Relaxed surfaces of CuZn2AlSe4 (I-4)

Miller indices refer to the conventional cell with roughly a = 5.6 Å, c = 11.2 Å. A slab's termination, or an adsorbate's site, needn't be the most stable one. Unless it was free, the lattice is the bulk crystal's, which may come from another functional.

A (100) slab (4 Al, 4 Cu, 16 Se and 8 Zn atoms), relaxed in r2SCAN+rVV10:
32
Lattice="5.5932 0 0 0 11.1935 0 0 0 25.3138" pbc="T T F"
Se 4.372 1.127 6.984
Se 1.038 4.195 6.986
Zn 2.662 2.573 7.078
Al 5.51 2.577 8.425
Cu 2.469 4.862 8.653
Se 1.38 1.19 9.688
Zn 0.162 8.634 9.841
Se 3.825 9.814 9.766
Se 4.221 4.052 9.904
Se 1.596 6.823 9.922
Zn 2.68 2.559 11.143
Cu 5.579 10.949 11.057
Zn 0.033 5.482 11.32
Al 2.922 8.285 11.362
Se 4.201 1.22 12.563
Se 1.353 9.628 12.602
Se 1.444 4.031 12.712
Se 4.188 6.817 12.75
Al 5.468 2.688 13.951
Zn 2.764 11.078 13.993
Zn 0.117 8.155 14.171
Cu 2.811 5.353 14.257
Se 1.201 1.226 15.391
Se 4.168 9.649 15.41
Zn 2.634 3.037 15.473
Se 4.565 4.217 15.548
Se 1.416 6.787 15.626
Cu 0.327 10.458 16.661
Al 2.88 8.174 16.889
Zn 0.135 8.169 18.236
Se 4.018 6.724 18.329
Se 1.758 9.792 18.328

A (110) slab (6 Al, 6 Cu, 24 Se and 12 Zn atoms), relaxed in r2SCAN+rVV10:
48
Lattice="7.91 0 0 0 11.1935 0 0 0 26.0709" pbc="T T F"
Se 1.966 9.726 6.83
Se 5.793 9.703 7.027
Zn 7.877 10.608 7.521
Cu 3.831 10.759 7.689
Se 7.765 1.634 8.749
Zn 2.028 8.325 8.789
Se 3.971 6.896 8.928
Se 7.856 6.977 8.95
Se 3.797 1.498 9.01
Al 5.852 8.323 8.96
Zn 5.793 2.616 9.715
Al 1.767 2.329 9.933
Cu 0.138 0.314 10.83
Se 1.967 9.893 10.928
Se 6.071 9.919 10.884
Cu 3.925 5.838 11.013
Zn 7.898 5.762 10.983
Se 1.988 4.317 11.141
Zn 4.026 11.192 11.058
Se 5.867 4.385 11.253
Al 1.955 8.542 12.901
Zn 5.947 8.557 12.866
Se 4.004 1.523 13.042
Se 7.884 1.497 12.984
Se 3.906 7.12 13.029
Se 0.026 7.093 13.087
Al 5.955 2.945 13.17
Zn 1.963 2.961 13.205
Se 2.043 9.982 14.818
Se 5.922 9.913 14.93
Zn 3.884 5.595 15.013
Zn 0.012 0.166 15.088
Cu 3.985 0.241 15.058
Se 5.943 4.296 15.143
Se 1.839 4.322 15.187
Cu 7.772 5.911 15.241
Al 6.143 7.926 16.137
Zn 2.117 8.213 16.356
Se 3.939 1.299 17.143
Se 0.054 1.381 17.121
Al 2.058 2.726 17.111
Se 4.114 7.095 17.061
Zn 5.882 2.728 17.282
Se 0.145 7.231 17.322
Cu 4.079 5.162 18.382
Zn 0.033 5.011 18.55
Se 2.117 4.106 19.044
Se 5.944 4.13 19.241
